Relaxed crystal structures

TlCu4TeSe2 (P4/mmm), relaxed in r2SCAN:
{"group": "P4/mmm", "cell": {"a": 3.927, "c": 10.569}, "sites": [["Tl", "1a", 0, 0, 0], ["Te", "1b", 0, 0, 0.5], ["Se", "2h", 0.5, 0.5, 0.1922], ["Cu", "4i", 0, 0.5, 0.3257]]}

TlBaCu4Se4 (Cmmm), relaxed in r2SCAN:
{"group": "Cmmm", "cell": {"a": 5.581, "b": 13.791, "c": 5.553}, "sites": [["Ba", "2a", 0, 0, 0], ["Tl", "2c", 0.5, 0, 0.5], ["Cu", "8m", 0.25, 0.25, 0.2493], ["Se", "4i", 0, 0.359, 0], ["Se", "4j", 0, 0.1422, 0.5]]}

TlBaAg2Cu2Se4 (Cmm2), relaxed in r2SCAN:
{"group": "Cmm2", "cell": {"a": 5.827, "b": 13.927, "c": 5.705}, "sites": [["Ba", "2a", 0, 0, 0], ["Tl", "2b", 0, 0.5, 0.523], ["Cu", "4c", 0.25, 0.25, 0.2698], ["Ag", "4c", 0.25, 0.25, 0.7732], ["Se", "4e", 0, 0.3662, 0.0619], ["Se", "4e", 0, 0.1351, 0.4876]]}

TlBa3Cu8Te2Se6 (P4/mmm), relaxed in r2SCAN:
{"group": "P4/mmm", "cell": {"a": 5.77, "c": 13.58}, "sites": [["Tl", "1a", 0, 0, 0], ["Ba", "1c", 0.5, 0.5, 0], ["Ba", "2e", 0, 0.5, 0.5], ["Cu", "8r", 0.2664, 0.2664, 0.242], ["Se", "4i", 0, 0.5, 0.1397], ["Te", "2g", 0, 0, 0.3549], ["Se", "2h", 0.5, 0.5, 0.3636]]}

Cu5CdSn2Te4Se4 (P-42m), relaxed in PBEsol:
{"group": "P-42m", "cell": {"a": 5.871, "c": 11.796}, "sites": [["Sn", "1a", 0, 0, 0], ["Cd", "1d", 0.5, 0.5, 0], ["Sn", "1b", 0.5, 0.5, 0.5], ["Cu", "1c", 0, 0, 0.5], ["Cu", "4m", 0, 0.5, 0.2802], ["Te", "4n", 0.2525, 0.2525, 0.1563], ["Se", "4n", 0.2362, 0.2362, 0.6203]]}

Cu5CdSn2Te4Se4 (P-42m), relaxed in r2SCAN:
{"group": "P-42m", "cell": {"a": 5.931, "c": 11.87}, "sites": [["Sn", "1a", 0, 0, 0], ["Cd", "1d", 0.5, 0.5, 0], ["Sn", "1b", 0.5, 0.5, 0.5], ["Cu", "1c", 0, 0, 0.5], ["Cu", "4m", 0, 0.5, 0.2795], ["Te", "4n", 0.2506, 0.2506, 0.155], ["Se", "4n", 0.2396, 0.2396, 0.6193]]}

AgCu4CdSn2Te4Se4 (P-42m), relaxed in PBEsol:
{"group": "P-42m", "cell": {"a": 5.948, "c": 11.845}, "sites": [["Sn", "1a", 0, 0, 0], ["Cd", "1d", 0.5, 0.5, 0], ["Sn", "1b", 0.5, 0.5, 0.5], ["Ag", "1c", 0, 0, 0.5], ["Cu", "4m", 0, 0.5, 0.2746], ["Te", "4n", 0.2509, 0.2509, 0.1539], ["Se", "4n", 0.251, 0.251, 0.6292]]}

Cu5HgSn2Te4Se4 (P-42m), relaxed in r2SCAN:
{"group": "P-42m", "cell": {"a": 5.929, "c": 11.878}, "sites": [["Sn", "1a", 0, 0, 0], ["Hg", "1d", 0.5, 0.5, 0], ["Sn", "1b", 0.5, 0.5, 0.5], ["Cu", "1c", 0, 0, 0.5], ["Cu", "4m", 0, 0.5, 0.2795], ["Te", "4n", 0.25, 0.25, 0.1554], ["Se", "4n", 0.2395, 0.2395, 0.6194]]}

Cu5HgSn2Te4Se4 (P2), relaxed in r2SCAN:
{"group": "P2", "cell": {"a": 5.924, "b": 5.928, "c": 11.895, "beta": 90.51}, "sites": [["Sn", "1a", 0, 0.024, 0], ["Hg", "1c", 0.5, 0.4898, 0], ["Cu", "1b", 0, 0.9818, 0.5], ["Sn", "1d", 0.5, 0.5227, 0.5], ["Cu", "2e", 0.0281, 0.5016, 0.2592], ["Cu", "2e", 0.475, 0.0008, 0.2591], ["Se", "2e", 0.249, 0.2498, 0.1444], ["Te", "2e", 0.7539, 0.7543, 0.1481], ["Se", "2e", 0.2364, 0.767, 0.3732], ["Te", "2e", 0.7645, 0.239, 0.3689]]}
